Relaxed surfaces of CsNb2O4 (Pmmn)

Miller indices refer to the conventional cell with roughly a = 14.9 Å, b = 5.9 Å, c = 5.1 Å. A slab's termination, or an adsorbate's site, needn't be the most stable one. Unless it was free, the lattice is the bulk crystal's, which may come from another functional.

A (100) slab (4 Cs, 8 Nb and 16 O atoms, net moment 0.2 μB), relaxed in r2SCAN:
28
Lattice="5.1422 0 0 0 5.9184 0 0 0 31.1476" pbc="T T F"
Cs 3.495 4.439 8.459
O 0.041 1.48 10.638
O 2.624 2.998 10.641
O 0.035 4.439 10.638
O 2.624 5.88 10.641
Nb 1.791 1.48 11.837
Nb 4.34 0.042 11.863
Nb 4.34 2.917 11.863
Nb 1.715 4.439 11.876
O 0.054 1.48 13.077
O 2.618 2.973 13.086
O 0.041 4.439 13.083
O 2.618 5.905 13.086
Cs 3.704 4.439 15.534
Cs 1.439 1.48 15.614
O 2.524 0.013 18.061
O 5.102 1.48 18.065
O 2.524 2.946 18.061
O 5.088 4.439 18.07
Nb 3.427 1.48 19.271
Nb 0.802 3.001 19.284
Nb 3.351 4.439 19.311
Nb 0.802 5.876 19.284
O 2.518 0.038 20.507
O 5.107 1.48 20.509
O 2.518 2.921 20.507
O 5.101 4.439 20.509
Cs 1.647 1.48 22.688

A (100) slab with CO added as an adsorbate (1 C, 8 Cs, 16 Nb and 33 O atoms, net moment 0.2 μB), relaxed in r2SCAN with the first 30 atoms held:
58
Lattice="5.1422 5.9184 0 -5.1422 5.9184 0 0 0 31.1476" pbc="T T F"
Cs -1.647 4.439 7.209
Cs 3.495 4.439 7.209
O 0.041 1.48 9.388
O -2.518 2.998 9.391
O 0.035 4.439 9.388
O -2.518 5.88 9.391
O 2.624 5.88 9.391
O 0.041 7.398 9.388
O -2.518 8.916 9.391
O 0.035 10.357 9.388
Nb -0.802 2.917 10.613
Nb -3.427 4.439 10.626
Nb 1.715 4.439 10.626
Nb -0.802 5.961 10.613
Nb 4.34 5.961 10.613
Nb -3.351 7.398 10.587
Nb 1.791 7.398 10.587
Nb -0.802 8.835 10.613
O 0.054 1.48 11.827
O -2.524 2.973 11.836
O 0.041 4.439 11.833
O -2.524 5.905 11.836
O 2.618 5.905 11.836
O 0.054 7.398 11.827
O -2.524 8.891 11.836
O 0.041 10.357 11.833
Cs -1.439 4.439 14.284
Cs 3.704 4.439 14.284
Cs -3.704 7.398 14.364
Cs 1.439 7.398 14.364
O -0.051 1.49 16.813
O 2.532 2.947 16.816
O -0.058 4.411 16.832
O -2.627 5.93 16.809
O 2.511 5.926 16.815
O -0.048 7.405 16.82
O 2.532 8.866 16.81
O -0.063 10.329 16.822
Nb 0.835 2.989 18.037
Nb -4.371 5.874 18.035
Nb 0.773 5.88 18.045
Nb -1.725 7.364 18.03
Nb 3.415 7.364 18.023
Nb 0.83 8.915 18.035
Nb -1.801 4.464 18.058
Nb 3.345 4.461 18.068
O -0.043 1.489 19.254
O 2.523 2.918 19.262
O -0.053 4.403 19.274
O -2.636 5.946 19.259
O 2.508 5.953 19.266
O -0.039 7.409 19.264
O 2.529 8.845 19.254
O -0.046 10.327 19.26
Cs -3.516 7.398 21.484
Cs 1.684 7.459 21.479
C -0.692 4.176 21.623
O -0.934 5.249 21.918

A (100) slab with CO added as an adsorbate (1 C, 8 Cs, 16 Nb and 33 O atoms, net moment 0.2 μB), relaxed in r2SCAN with the first 30 atoms held:
58
Lattice="5.1422 5.9184 0 -5.1422 5.9184 0 0 0 31.1476" pbc="T T F"
Cs -1.647 4.439 7.209
Cs 3.495 4.439 7.209
O 0.041 1.48 9.388
O -2.518 2.998 9.391
O 0.035 4.439 9.388
O -2.518 5.88 9.391
O 2.624 5.88 9.391
O 0.041 7.398 9.388
O -2.518 8.916 9.391
O 0.035 10.357 9.388
Nb -0.802 2.917 10.613
Nb -3.427 4.439 10.626
Nb 1.715 4.439 10.626
Nb -0.802 5.961 10.613
Nb 4.34 5.961 10.613
Nb -3.351 7.398 10.587
Nb 1.791 7.398 10.587
Nb -0.802 8.835 10.613
O 0.054 1.48 11.827
O -2.524 2.973 11.836
O 0.041 4.439 11.833
O -2.524 5.905 11.836
O 2.618 5.905 11.836
O 0.054 7.398 11.827
O -2.524 8.891 11.836
O 0.041 10.357 11.833
Cs -1.439 4.439 14.284
Cs 3.704 4.439 14.284
Cs -3.704 7.398 14.364
Cs 1.439 7.398 14.364
O -0.064 1.479 16.818
O 2.523 2.947 16.812
O -0.054 4.418 16.823
O -2.619 5.929 16.812
O 2.533 5.932 16.813
O -0.025 7.397 16.817
O 2.533 8.863 16.813
O -0.054 10.377 16.823
Nb 0.824 2.997 18.036
Nb -4.318 5.88 18.036
Nb 0.795 5.873 18.041
Nb -1.698 7.397 18.033
Nb 3.408 7.397 18.021
Nb 0.795 8.922 18.041
Nb 3.349 4.416 18.064
Nb -1.793 4.46 18.064
O -0.059 1.479 19.248
O 2.513 2.924 19.26
O -0.042 4.412 19.258
O -2.629 5.952 19.26
O 2.53 5.959 19.254
O -0.016 7.397 19.267
O 2.53 8.836 19.254
O -0.042 10.383 19.258
Cs -3.544 7.398 21.511
Cs 1.689 7.397 21.497
C -0.802 1.525 24.359
O 3.334 7.461 24.896
